Relaxed structures from a DFT study of the aqueous equilibrium [Cu(CH2N5)(H2O)5]⁺ ⇌ [Cu(CH2N5)(OH)(H2O)3] + H2O + H⁺; ligand, in any protonation state: 5-aminotetrazolate

They can include metastable forms and fragments. Learned potentials proposed many of the starting structures.

A dissolved species (1 C, 1 Cu, 12 H, 5 N and 5 O atoms, charge +1, doublet), relaxed in B3LYP-D4 in a continuum of water:
24
pbc="F F F"
Cu -0.516 -0.499 -0.24
N 0.681 2.632 0.577
C 1.546 1.544 0.658
N 1.197 0.302 0.288
N 2.264 -0.476 0.531
N 3.201 0.26 1.045
N 2.789 1.539 1.139
H 0.465 2.886 -0.39
H 1.053 3.45 1.06
O -0.795 -1.733 1.772
O -1.581 1.02 0.688
O 0.573 -2.119 -0.962
O -2.266 -1.333 -0.801
O -0.52 0.612 -2.28
H 0.047 -2.116 2.064
H -1.053 -1.136 2.492
H -2.308 1.351 0.135
H -0.963 1.787 0.81
H 0.202 -2.977 -0.697
H 1.438 -2.045 -0.505
H -2.21 -1.838 -1.63
H -2.584 -1.965 -0.133
H 0.378 0.672 -2.643
H -1.038 0.183 -2.979

A dissolved species (1 C, 1 Cu, 10 H, 5 N and 4 O atoms, charge +1, doublet), relaxed in B3LYP-D4 in a continuum of water:
21
pbc="F F F"
Cu 0.605 -0.299 0.67
N -1.221 -0.159 -2.233
C -0.502 0.971 -1.849
N 0.193 1.037 -0.702
N 0.774 2.248 -0.684
N 0.461 2.87 -1.779
N -0.343 2.101 -2.537
H -2.058 -0.299 -1.66
H -1.498 -0.117 -3.215
O 0.325 -1.812 -0.662
O 1.379 -1.62 1.964
O -1.412 -0.325 1.673
O 1.438 1.204 1.768
H -1.86 -1.185 1.632
H 1.51 1.964 1.147
H -0.245 -1.463 -1.402
H 0.99 -2.511 1.918
H 1.308 -1.35 2.896
H 2.339 1.023 2.085
H -0.15 -2.575 -0.293
H -2.035 0.297 1.264

A dissolved species (1 C, 1 Cu, 8 H, 5 N and 3 O atoms, charge +1, doublet), relaxed in B3LYP-D4 in a continuum of water:
18
pbc="F F F"
Cu -0.929 -0.716 -0.189
N 0.481 2.454 -0.119
C 1.206 1.417 0.271
N 2.48 1.408 0.725
N 2.845 0.142 1.027
N 1.846 -0.603 0.772
N 0.808 0.13 0.303
H 0.874 3.39 -0.137
H -0.465 2.233 -0.472
O -1.611 0.904 -0.879
O -0.201 -2.444 0.573
O -2.649 -1.71 -0.55
H 3.125 2.19 0.848
H -2.573 0.87 -0.977
H 0.754 -2.338 0.762
H -0.289 -3.233 0.011
H -2.58 -2.677 -0.62
H -3.122 -1.417 -1.348

A dissolved species (1 C, 1 Cu, 12 H, 5 N and 5 O atoms, charge +1, doublet), relaxed in B3LYP-D4 in a continuum of water:
24
pbc="F F F"
Cu 0.73 0.772 0.322
N -2.345 -3.294 -1.015
C -1.765 -2.052 -1.029
N -0.89 -1.609 -0.116
N -0.556 -0.397 -0.574
N -1.175 -0.112 -1.683
N -1.955 -1.139 -2.007
H -3.202 -3.378 -1.556
H -2.393 -3.745 -0.106
O -0.86 1.831 1.661
O 2.61 -0.086 -0.774
O 0.513 2.107 -1.268
O 0.948 -0.732 1.75
O 2.031 2.015 1.222
H -0.99 2.764 1.428
H -1.734 1.426 1.547
H 2.533 0.002 -1.737
H 2.701 -1.04 -0.623
H 0.198 2.985 -0.993
H -0.204 1.727 -1.818
H 0.659 -0.458 2.636
H 0.293 -1.403 1.448
H 2.951 1.723 1.103
H 1.903 2.094 2.182

A dissolved species (1 C, 1 Cu, 10 H, 5 N and 4 O atoms, charge +1, doublet), relaxed in B3LYP-D4 in a continuum of water:
21
pbc="F F F"
Cu -0.226 -0.341 0.984
N 0.247 -1.128 -2.345
C -0.26 0.061 -2.048
N -0.531 0.516 -0.81
N -1.014 1.772 -0.939
N -1.063 2.116 -2.164
N -0.6 1.068 -2.883
H 0.365 -1.418 -3.31
H 0.37 -1.768 -1.539
O 0.133 -2.049 0.208
O -0.867 1.422 1.825
O 1.961 0.364 1.344
O -0.435 -1.131 2.87
H -0.545 1.107 -3.902
H 0.741 -2.541 0.78
H -1.629 1.32 2.42
H -1.162 2.016 1.105
H 2.555 -0.02 0.679
H 2.047 1.323 1.221
H -0.119 -2.048 2.937
H 0.033 -0.64 3.566

A dissolved species with 12 outer waters (1 C, 1 Cu, 36 H, 5 N and 17 O atoms, charge +1, doublet), relaxed in B3LYP-D4 in a continuum of water:
60
pbc="F F F"
Cu 1.042 0.194 -0.363
N -1.203 -4.374 -1.838
C -0.951 -3.036 -1.753
N 0.088 -2.493 -1.103
N -0.035 -1.178 -1.342
N -1.074 -0.934 -2.078
N -1.685 -2.082 -2.366
H -2.149 -4.634 -2.103
H -0.795 -4.954 -1.11
O -0.611 0.958 0.493
O 2.798 -0.392 -1.286
O 1.188 1.698 -2.292
O 1.24 -1.473 1.358
O 2.081 1.513 0.766
H -0.848 1.846 0.117
H -1.45 0.433 0.425
H 2.735 -0.036 -2.188
H 2.896 -1.39 -1.355
H 1.345 2.566 -1.87
H 0.278 1.764 -2.653
H 0.71 -1.254 2.164
H 0.767 -2.195 0.906
H 3.033 1.256 0.833
H 1.729 1.554 1.706
O 1.182 1.635 3.25
H 0.576 2.383 3.357
H 0.633 0.829 3.414
O 2.918 -3.021 -1.121
H 3.288 -2.953 -0.211
H 1.942 -3.067 -1.003
O 3.845 -2.292 1.463
H 2.909 -1.997 1.565
H 4.318 -1.462 1.26
O -2.787 -1.028 3.014
H -2.971 -0.675 2.106
H -3.383 -0.542 3.603
O -3.805 2.619 0.447
H -2.941 2.996 0.174
H -3.979 2.992 1.325
O -0.169 -0.722 3.556
H 0.011 -1.217 4.369
H -1.149 -0.809 3.393
O 4.581 0.41 0.623
H 5.4 0.895 0.443
H 4.222 0.141 -0.251
O -3.111 -0.045 0.509
H -3.564 -0.554 -0.206
H -3.476 0.872 0.482
O -4.299 -1.563 -1.486
H -3.476 -1.812 -1.971
H -4.817 -1.042 -2.119
O -1.325 3.303 -0.667
H -0.427 3.7 -0.649
H -1.421 2.877 -1.548
O -1.541 1.674 -2.889
H -1.939 1.726 -3.77
H -1.506 0.711 -2.646
O 1.392 3.875 -0.516
H 1.754 3.169 0.066
H 1.985 4.636 -0.431

A dissolved species with 12 outer waters (1 C, 1 Cu, 36 H, 5 N and 17 O atoms, charge +1, doublet), relaxed in B3LYP-D4 in a continuum of water:
60
pbc="F F F"
Cu -0.077 0.121 -0.113
N 0.487 3.403 -0.432
C 1.525 2.655 0.075
N 1.495 1.31 0.172
N 2.642 0.966 0.775
N 3.315 2.041 1.034
N 2.651 3.129 0.613
H 0.083 2.998 -1.284
H 0.7 4.394 -0.521
O 0.087 -1.114 2.021
O -1.231 1.581 0.845
O 1.021 -1.409 -0.945
O -1.77 -0.873 -0.448
O -0.512 1.321 -2.177
H 0.925 -1.537 2.318
H -0.071 -0.401 2.676
H -2.177 1.565 0.515
H -0.879 2.456 0.559
H 0.514 -2.263 -0.987
H 1.856 -1.61 -0.43
H -1.79 -1.227 -1.376
H -1.867 -1.659 0.142
H -0.031 0.776 -2.834
H -1.463 1.195 -2.399
O -3.165 0.75 -2.727
H -3.053 -0.196 -2.921
H -3.61 1.146 -3.516
O 3.254 -1.707 0.487
H 3.033 -2.073 1.37
H 3.199 -0.73 0.647
O -0.176 1.268 3.417
H -0.807 1.415 4.137
H -0.647 1.526 2.593
O -1.647 -2.986 1.254
H -1.042 -2.376 1.752
H -2.351 -3.255 1.862
O 2.401 0.302 4.342
H 3.167 0.853 4.053
H 1.605 0.726 3.965
O 4.6 1.797 3.489
H 5.391 1.24 3.432
H 4.305 1.924 2.552
O -3.689 1.675 -0.187
H -4.341 1.11 0.254
H -3.584 1.294 -1.092
O 2.43 -2.111 3.119
H 2.495 -1.262 3.636
H 2.315 -2.818 3.771
O -4.391 1.97 -4.852
H -3.833 2.003 -5.645
H -5.205 1.53 -5.146
O -1.725 -1.952 -2.936
H -0.923 -1.546 -3.334
H -1.385 -2.769 -2.517
O 0.726 -0.722 -3.587
H 1.097 -1.018 -2.725
H 1.41 -0.874 -4.255
O -0.434 -3.711 -1.11
H -0.896 -3.687 -0.242
H 0.041 -4.555 -1.14

A dissolved species (1 C, 1 Cu, 9 H, 5 N and 4 O atoms, doublet), relaxed in B3LYP-D4 in a continuum of water:
20
pbc="F F F"
Cu -0.426 0.623 0.246
N -0.022 -2.084 -1.924
C 1.046 -1.274 -1.672
N 1.014 -0.226 -0.829
N 2.273 0.267 -0.803
N 3.014 -0.441 -1.592
N 2.287 -1.423 -2.161
H -0.922 -1.67 -1.654
H 0.003 -2.597 -2.8
O -1.827 -0.277 -0.696
O -0.293 -0.751 2.149
O 1.072 1.804 1.052
O -1.733 1.95 1.138
H -2.621 -0.311 -0.143
H -0.477 -0.277 2.975
H -0.988 -1.426 2.097
H 1.858 1.556 0.506
H 0.935 2.756 0.917
H -1.532 2.138 2.07
H -2.661 1.663 1.124

A dissolved species (1 C, 1 Cu, 7 H, 5 N and 3 O atoms, doublet), relaxed in B3LYP-D4 in a continuum of water:
17
pbc="F F F"
Cu 0.707 0.325 0.993
N -1.718 0.828 -1.438
C -1.005 -0.369 -1.438
N 0.006 -0.618 -0.589
N 0.421 -1.868 -0.869
N -0.319 -2.348 -1.819
N -1.227 -1.433 -2.207
H -1.15 1.619 -1.752
H -2.558 0.771 -2.015
O 1.401 1.329 2.406
O 2.291 -0.982 0.921
O -1.094 1.282 1.22
H 2.309 1.052 2.598
H 2.533 -1.356 1.784
H 1.97 -1.729 0.366
H -1.576 1.285 0.351
H -0.992 2.211 1.488

A dissolved species (1 C, 1 Cu, 7 H, 5 N and 3 O atoms, doublet), relaxed in B3LYP-D4 in a continuum of water:
17
pbc="F F F"
Cu 0.968 -0.023 1.434
N -2.442 -0.006 -2.594
C -1.326 0.256 -1.845
N -1.092 -0.24 -0.623
N 0.063 0.341 -0.267
N 0.507 1.132 -1.204
N -0.345 1.108 -2.221
H -2.344 0.16 -3.592
H -2.927 -0.872 -2.371
O 1.935 -0.402 2.98
O 2.336 1.418 0.889
O -0.64 -1.215 1.882
H 1.461 -1.048 3.523
H 3.26 1.122 0.937
H 2.157 1.629 -0.052
H -0.414 -2.138 2.083
H -1.157 -1.224 1.041

A dissolved species (1 C, 1 Cu, 7 H, 5 N and 3 O atoms, doublet), relaxed in B3LYP-D4 in a continuum of water:
17
pbc="F F F"
Cu 1.378 -1.027 0.049
N -3.131 1.71 0.39
C -1.847 1.367 0.057
N -1.211 0.274 0.498
N -0.031 0.324 -0.135
N 0.049 1.37 -0.911
N -1.082 2.059 -0.818
H -3.366 2.69 0.258
H -3.474 1.325 1.266
O 2.612 -2.414 0.196
O 0.175 -1.885 1.486
O 2.512 0.137 -1.204
H 3.387 -2.238 -0.357
H -0.024 -2.822 1.322
H -0.676 -1.395 1.417
H 2.825 -0.322 -2.002
H 1.904 0.846 -1.511

A dissolved species (1 C, 1 Cu, 9 H, 5 N and 4 O atoms, doublet), relaxed in B3LYP-D4 in a continuum of water:
20
pbc="F F F"
Cu -0.494 -1.386 -0.163
N 1.969 3.191 0.839
C 1.358 2.177 0.147
N 0.922 1.035 0.696
N 0.345 0.395 -0.33
N 0.422 1.092 -1.428
N 1.058 2.231 -1.169
H 2.528 3.824 0.273
H 2.426 2.915 1.705
O -1.001 -3.194 -0.157
O 0.19 -1.355 1.829
O -2.521 -0.446 0.442
O -0.866 -1.257 -2.242
H 0.652 -0.484 1.864
H -0.418 -1.954 -2.748
H -0.999 -3.531 0.751
H -2.762 0.282 -0.152
H -0.441 -0.414 -2.508
H -3.236 -1.094 0.338
H 0.867 -2.026 2.012

A dissolved species (1 C, 1 Cu, 11 H, 5 N and 5 O atoms, doublet), relaxed in B3LYP-D4 in a continuum of water:
23
pbc="F F F"
Cu 0.155 -0.324 0.853
N -1.539 -0.052 -2.083
C -0.578 0.901 -1.813
N 0.199 0.873 -0.719
N 0.937 2.001 -0.76
N 0.612 2.669 -1.823
N -0.336 2.009 -2.519
H -1.208 -1.009 -1.932
H -1.983 0.065 -2.992
O 0.181 -1.426 2.382
O -0.01 -2.206 -0.73
O -1.988 -0.193 0.79
O 2.3 -0.519 0.751
O 0.504 1.79 2.066
H -0.719 -1.559 2.714
H 0.882 -2.411 -1.05
H -0.273 -2.99 -0.222
H -2.25 -0.161 -0.156
H -2.416 -0.986 1.149
H 2.727 0.307 0.468
H 2.667 -0.707 1.63
H 1.227 1.697 2.705
H 0.907 2.23 1.292

A dissolved species (1 C, 1 Cu, 7 H, 5 N and 3 O atoms, doublet), relaxed in B3LYP-D4 in a continuum of water:
17
pbc="F F F"
Cu 0.493 -0.884 -0.839
N -1.888 0.967 0.858
C -0.611 1.18 1.149
N 0.446 0.56 0.586
N 1.56 1.054 1.173
N 1.261 1.929 2.049
N -0.09 2.03 2.06
H -2.056 0.307 0.073
H -2.618 1.525 1.289
O 2.372 -1.107 -0.72
O 0.565 -2.517 -2.146
O -1.386 -0.704 -1.168
H 2.725 -0.474 -0.078
H 1.489 -2.646 -2.423
H -1.747 -1.5 -1.582
H -0.57 2.678 2.685
H 0.058 -2.397 -2.966

A dissolved species (1 C, 1 Cu, 9 H, 5 N and 4 O atoms, doublet), relaxed in B3LYP-D4 in a continuum of water:
20
pbc="F F F"
Cu 0.55 -1.313 0.527
N -0.234 3.843 -0.375
C -0.463 2.551 0.023
N -1.575 2.145 0.673
N -1.376 0.855 0.932
N -0.209 0.51 0.465
N 0.408 1.544 -0.121
H 0.45 3.955 -1.119
H -1.069 4.409 -0.506
O 1.319 -2.999 0.836
O -1.078 -1.792 1.782
O 2.271 -0.457 -0.315
O -0.465 -1.838 -1.505
H 2.156 -3.07 0.356
H -1.678 -1.02 1.706
H -1.584 -2.559 1.469
H 2.514 -0.867 -1.162
H 1.96 0.454 -0.529
H -1.391 -1.549 -1.516
H -0.506 -2.801 -1.62

A dissolved species with 12 outer waters (1 C, 1 Cu, 33 H, 5 N and 16 O atoms, doublet), relaxed in B3LYP-D4 in a continuum of water:
56
pbc="F F F"
Cu -0.858 0.74 1.039
N -1.093 -1.222 -1.886
C 0.008 -0.432 -1.692
N 0.206 0.361 -0.625
N 1.429 0.9 -0.783
N 1.94 0.465 -1.884
N 1.088 -0.388 -2.487
H -1.864 -0.98 -1.246
H -1.357 -1.355 -2.86
O -2.411 -0.181 0.335
O 0.091 -0.927 2.34
O 0.655 2.019 1.596
O -1.9 1.588 2.565
H -2.961 -0.489 1.07
H 1.077 -0.882 2.266
H -0.161 -1.844 2.065
H 1.342 1.897 0.908
H 0.287 2.936 1.438
H -1.84 1.008 3.367
H -2.861 1.756 2.376
O -1.35 -0.207 4.513
H -0.806 0.148 5.232
H -0.708 -0.55 3.84
O 2.8 -0.714 2.121
H 3.251 -1.091 1.321
H 3.267 -1.1 2.876
O -0.149 -3.797 -1.005
H -0.576 -2.969 -1.329
H 0.79 -3.667 -1.261
O -0.469 4.359 0.973
H -0.942 4.071 0.149
H -1.17 4.587 1.602
O -3.699 1.802 -0.706
H -3.221 0.97 -0.359
H -4.296 1.507 -1.409
O -4.455 2.185 1.892
H -4.662 3.11 2.095
H -4.33 2.152 0.912
O 4.106 -1.72 -0.049
H 4.423 -0.975 -0.609
H 3.519 -2.229 -0.651
O -0.661 -3.44 1.636
H -0.424 -3.622 0.689
H -0.197 -4.116 2.151
O -1.61 3.448 -1.321
H -1.929 4.159 -1.896
H -2.401 2.875 -1.153
O 2.392 -2.976 -1.887
H 2.026 -2.175 -2.316
H 2.831 -3.468 -2.598
O 4.72 0.424 -1.755
H 3.753 0.504 -1.96
H 5.132 0.139 -2.584
O 1.308 -1.22 -5.168
H 1.671 -0.467 -5.657
H 1.252 -0.907 -4.23

A dissolved species with 12 outer waters (1 C, 1 Cu, 33 H, 5 N and 16 O atoms, doublet), relaxed in B3LYP-D4 in a continuum of water:
56
pbc="F F F"
Cu -1.308 -0.644 0.898
N 1.711 3.676 1.332
C 0.618 2.919 1.033
N 0.505 1.608 1.294
N -0.72 1.286 0.842
N -1.317 2.327 0.347
N -0.508 3.382 0.449
H 1.74 4.581 0.868
H 2.605 3.176 1.304
O -1.832 -2.497 1.118
O 0.283 -0.952 2.149
O -3.16 -0.206 0.196
O -0.117 -1.067 -1.112
H 0.8 -0.118 2.122
H -0.025 -2.046 -1.108
H -1.648 -2.78 2.026
H -3.204 0.384 -0.605
H 0.789 -0.702 -1.001
H -3.665 -1.032 -0.005
H 0.886 -1.708 1.855
O 1.24 2.091 -2.662
H 0.892 2.986 -2.429
H 0.449 1.562 -2.917
O 4.204 2.054 0.653
H 4.647 1.502 1.314
H 3.654 1.427 0.135
O -0.131 -3.71 -0.448
H -0.86 -3.365 0.161
H -0.459 -4.522 -0.861
O 0.936 -4.34 3.807
H 0.303 -3.64 4.101
H 0.387 -5.119 3.631
O 1.728 -3.046 1.49
H 1.503 -3.594 2.281
H 1.188 -3.426 0.76
O -0.642 -2.169 4.478
H -1.6 -2.29 4.395
H -0.385 -1.629 3.697
O -3.055 1.628 -1.763
H -2.378 1.251 -2.372
H -2.518 2.093 -1.08
O -0.959 0.476 -3.157
H -1.037 0.02 -4.008
H -0.702 -0.215 -2.493
O 0.224 4.58 -1.967
H -0.175 4.31 -1.104
H -0.526 4.829 -2.527
O -4.163 -2.73 -0.039
H -4.882 -2.896 0.589
H -3.315 -2.798 0.496
O 2.239 0.44 -0.687
H 1.941 1.082 -1.379
H 1.746 0.72 0.112
O 3.079 2.202 -4.709
H 2.393 2.176 -3.999
H 2.599 2.474 -5.505

A dissolved species with 12 outer waters (1 C, 1 Cu, 35 H, 5 N and 17 O atoms, doublet), relaxed in B3LYP-D4 in a continuum of water:
59
pbc="F F F"
Cu 0.312 -0.806 -0.754
N -1.126 2.076 -1.77
C -0.645 2.048 -0.483
N -0.108 0.949 0.078
N 0.271 1.313 1.309
N 0.001 2.566 1.478
N -0.579 3.071 0.376
H -1.767 1.29 -1.965
H -1.527 2.974 -2.033
O 0.562 -2.503 -1.629
O -0.833 -1.796 0.616
O 0.969 0.231 -2.452
O 2.503 -0.915 0.253
O -2.855 -0.264 -1.757
H 1.046 -2.382 -2.463
H -1.583 -1.241 0.944
H -0.307 -2.125 1.395
H 1.886 0.569 -2.233
H 0.398 1.023 -2.559
H 2.634 -1.888 0.235
H 2.464 -0.68 1.209
H -2.952 -0.29 -0.782
H -2.538 -1.16 -2.012
O -3.045 -0.32 1.073
H -3.072 0.533 1.583
H -3.803 -0.834 1.39
O -1.162 -2.56 -5.204
H -1.693 -1.858 -5.607
H -1.512 -2.651 -4.282
O 3.38 0.887 -1.562
H 4.124 0.573 -2.098
H 3.255 0.208 -0.854
O 2.114 -3.647 0.158
H 1.512 -3.343 -0.591
H 2.643 -4.383 -0.182
O -1.871 -2.748 -2.57
H -0.942 -2.742 -2.169
H -2.307 -3.547 -2.238
O 0.806 -2.806 2.5
H 1.363 -3.205 1.796
H 1.273 -1.979 2.758
O -3.026 4.252 0.964
H -2.958 5.072 1.476
H -2.098 4.033 0.698
O 1.896 -0.286 2.869
H 2.341 0.308 3.519
H 1.236 0.299 2.414
O 1.067 3.57 3.851
H 0.352 3.662 4.499
H 0.622 3.274 3.013
O -3.176 1.966 2.524
H -2.386 2.022 3.083
H -3.169 2.803 1.998
O 1.406 -1.676 -4.488
H 0.514 -1.967 -4.787
H 1.228 -0.913 -3.902
O 2.868 1.627 4.614
H 2.244 2.351 4.355
H 3.75 1.967 4.4
